Relaxed surfaces of Mn3KSb4 (P-3m1)

Miller indices refer to the conventional cell with roughly a = 4.2 Å, c = 13.6 Å. A slab's termination, or an adsorbate's site, needn't be the most stable one. Unless it was free, the lattice is the bulk crystal's, which may come from another functional.

A (0001) slab (2 K, 6 Mn and 8 Sb atoms, net moment 20.9 μB), relaxed in r2SCAN:
16
Lattice="4.139 0 0 0 7.1689 0 0 0 29.373" pbc="T T F"
K 0 7.138 8.058
Sb 0 2.424 10.422
Sb 2.069 5.94 10.451
Mn 0 0.006 11.719
Mn 2.069 3.574 11.719
Sb 2.069 1.196 13.175
Sb 0 4.774 13.211
Mn 0 0.01 14.683
Mn 2.069 3.575 14.69
Sb 0 2.389 16.198
Sb 2.069 5.979 16.162
Mn 0 0.01 17.654
Mn 2.069 3.578 17.654
Sb 0 4.813 18.922
Sb 2.069 1.16 18.951
K 2.069 3.616 21.315

A (0001) slab (1 K, 3 Mn and 4 Sb atoms, net moment 10.2 μB), relaxed in r2SCAN with the first 3 atoms held:
8
Lattice="4.139 0 0 -2.0695 3.5844 0 0 0 26.7205" pbc="T T F"
Mn 0 0 12.034
Sb 0 2.39 13.525
Mn 0 0 15.006
Sb 0 2.39 7.835
Mn 0 0 9.09
Sb 2.069 1.195 10.512
Sb 2.069 1.195 16.301
K 0 0 18.796

A (01-12) slab (8 K, 24 Mn and 32 Sb atoms, net moment 84.4 μB), relaxed in r2SCAN:
64
Lattice="8.2779 0 0 0 15.5626 0 0 0 27.8428" pbc="T T F"
K 6.202 7.538 8.026
Sb 6.219 1.214 8.234
Sb 6.206 13.791 8.511
Sb 2.078 13.447 8.728
K 2.056 7.982 9.028
Sb 4.815 10.619 9.006
Sb 7.602 10.579 9.07
Mn 0.239 15.4 9.064
Mn 3.913 15.409 9.09
Sb 2.072 1.949 9.17
Sb 4.2 5.061 9.42
Sb 8.199 5.081 9.472
Mn 4.604 2.474 10.099
Mn 7.836 2.473 10.134
Mn 4.254 12.878 10.395
Mn 8.167 12.871 10.389
Mn 2.061 4.386 10.958
Mn 6.198 4.502 11.172
Sb 4.201 15.33 11.843
Sb 8.207 15.348 11.803
Sb 2.075 12.314 11.971
Mn 2.056 1.617 12.08
K 4.204 9.412 12.227
Sb 6.205 12.368 12.193
Mn 6.207 1.731 12.339
K 8.239 9.463 12.358
Sb 2.023 6.59 12.514
Sb 4.082 3.513 12.723
Sb 6.265 6.658 12.675
Sb 0.041 3.557 12.81
Mn 2.037 14.552 13.506
Mn 6.236 14.607 13.659
Mn 4.119 5.911 14.134
Mn 0.039 5.966 14.288
Sb 2.036 1.398 14.983
Sb 6.273 1.442 15.071
Sb 4.089 13.86 15.118
Sb 0.053 13.928 15.28
K 2.115 11.055 15.435
Mn 4.147 3.224 15.455
Sb 4.149 8.15 15.6
K 6.151 11.105 15.567
Mn 0.021 3.338 15.713
Sb 0.002 8.203 15.823
Sb 2.147 5.17 15.99
Sb 6.153 5.188 15.95
Mn 4.156 0.453 16.621
Mn 0.015 0.569 16.835
Mn 2.188 7.646 17.404
Mn 6.101 7.64 17.399
Mn 2.518 2.482 17.659
Mn 5.75 2.481 17.694
Sb 2.156 15.436 18.322
Sb 6.154 15.456 18.374
Sb 0.004 3.006 18.623
Mn 1.838 5.117 18.73
Mn 6.442 5.108 18.704
Sb 2.753 9.938 18.724
Sb 5.539 9.898 18.787
K 0.021 12.536 18.766
Sb 8.276 7.07 19.065
Sb 4.148 6.727 19.282
Sb 4.136 3.741 19.559
K 4.152 12.979 19.768

A (10-13) slab (8 K, 24 Mn and 32 Sb atoms, net moment 83.7 μB), relaxed in r2SCAN:
64
Lattice="8.2779 0 0 2.0695 17.5053 0 0 0 26.8736" pbc="T T F"
Sb 6.209 11.648 8.725
Sb 6.211 14.781 8.691
Sb 2.071 11.246 8.754
Sb 2.072 15.122 8.782
K 6.213 8.027 8.855
Mn 3.955 13.11 8.921
Mn 8.465 13.11 8.919
K 2.068 7.758 8.971
Sb 2.035 4.154 9.342
Sb 6.223 4.267 9.284
Sb 2.281 0.633 9.665
Sb 5.99 0.585 9.66
Mn 8.221 2.527 9.675
Mn 4.173 2.647 9.744
Mn 4.236 15.41 10.587
Mn 8.183 15.403 10.592
Mn 2.077 17.319 10.556
Mn 6.21 10.882 11.403
Mn 2.069 10.821 11.481
Sb 4.177 9.08 11.609
Sb 8.241 9.076 11.61
Sb 4.116 12.743 11.615
Sb 8.3 12.744 11.616
K 4.139 5.528 11.906
K 8.267 5.514 11.907
Sb 4.14 1.908 12.334
Sb 8.275 1.88 12.361
Sb 6.207 15.764 12.533
Mn 2.106 0.146 12.582
Mn 6.17 0.142 12.579
Sb 2.069 15.676 12.653
Mn 6.207 13.149 13.407
Mn 2.071 13.054 13.466
Sb 6.209 10.526 14.221
Mn 4.102 8.552 14.291
Mn 8.316 8.555 14.294
Sb 2.071 10.439 14.341
Sb 2.068 6.789 14.54
Sb 6.211 6.818 14.512
K 2.07 3.17 14.967
K 6.219 3.184 14.967
Sb 4.162 13.46 15.259
Sb 8.255 13.459 15.257
Sb 4.1 17.123 15.264
Sb 8.315 17.127 15.263
Mn 6.209 15.382 15.392
Mn 2.068 15.321 15.471
Mn 6.201 8.884 16.318
Mn 4.042 10.793 16.286
Mn 8.373 10.8 16.282
Mn 2.035 6.051 17.129
Mn 6.266 6.17 17.199
Sb 3.927 8.065 17.208
Sb 8.496 8.113 17.213
Sb 4.174 4.544 17.531
Sb 8.263 4.431 17.59
K 4.14 0.94 17.903
K 8.274 0.671 18.019
Mn 4.323 13.093 17.953
Mn 8.091 13.093 17.954
Sb 6.206 11.081 18.091
Sb 2.069 14.555 18.149
Sb 6.206 14.957 18.119
Sb 2.067 11.422 18.183

A (10-14) slab (10 K, 30 Mn and 40 Sb atoms, net moment 104.3 μB), relaxed in r2SCAN:
80
Lattice="8.2779 0 0 0 19.9091 0 0 0 27.9945" pbc="T T F"
K 0.075 10.819 7.359
Sb 4.135 13.811 7.974
Sb 8.271 14.033 8
Mn 2.139 15.535 8.386
Mn 6.129 15.538 8.387
Sb 4.132 17.409 8.499
Sb 8.277 17.359 8.536
Sb 2.257 0.354 9.769
Sb 6.015 0.351 9.778
Sb 2.041 3.93 9.846
Sb 6.232 3.932 9.876
Mn 8.276 2.235 10.061
Mn 4.137 2.328 10.074
K 2.105 7.512 10.078
K 6.177 7.515 10.058
Sb 6.22 11.092 10.242
Sb 2.064 11.077 10.3
Mn 2.126 17.468 10.417
Mn 6.147 17.473 10.413
Mn 4.14 12.832 10.512
Mn 0.001 12.87 10.509
Mn 8.277 19.353 10.598
Sb 2.071 14.698 11
Sb 6.207 14.704 11.003
Sb 4.139 17.517 12.36
Sb 8.277 17.445 12.455
Sb 8.277 1.245 12.645
Sb 4.146 1.274 12.56
K 0.018 4.832 12.633
K 4.116 4.834 12.632
Mn 2.115 19.419 12.611
Mn 6.167 19.409 12.628
Sb 4.154 8.353 12.808
Sb 8.267 8.369 12.787
Mn 6.2 10.146 12.811
Mn 2.08 10.124 12.883
Mn 8.272 14.724 12.896
Mn 4.142 14.766 12.887
Sb 0.004 11.978 13.187
Sb 4.138 12.008 13.219
Sb 2.071 14.903 14.775
Sb 6.205 14.933 14.808
Mn 2.066 12.146 15.108
Mn 6.214 12.188 15.099
Mn 4.128 16.787 15.111
Mn 0.008 16.765 15.183
Sb 6.22 18.543 15.208
Sb 2.055 18.558 15.186
Sb 6.21 5.758 15.35
K 2.093 2.169 15.363
K 6.191 2.17 15.361
Sb 2.063 5.728 15.435
Mn 0.041 7.502 15.367
Mn 4.093 7.492 15.384
Sb 6.209 9.466 15.539
Sb 2.069 9.394 15.634
Sb 0.001 12.207 16.992
Sb 4.138 12.214 16.995
Mn 6.21 7.558 17.396
Mn 6.207 14.042 17.486
Mn 2.068 14.08 17.482
Mn 0.061 9.438 17.582
Mn 4.083 9.443 17.577
Sb 4.145 15.835 17.694
Sb 8.267 15.819 17.753
Mn 2.072 4.674 17.921
Mn 6.211 4.767 17.933
K 0.031 19.396 17.936
K 4.104 19.4 17.916
Sb 4.167 3.072 18.148
Sb 8.254 3.071 18.119
Sb 3.952 6.649 18.226
Sb 0.194 6.652 18.216
Sb 2.076 9.502 19.495
Sb 6.21 9.552 19.459
Mn 0.079 11.373 19.608
Mn 4.07 11.377 19.608
Sb 6.215 12.878 19.994
Sb 2.073 13.1 20.021
K 6.134 16.093 20.635
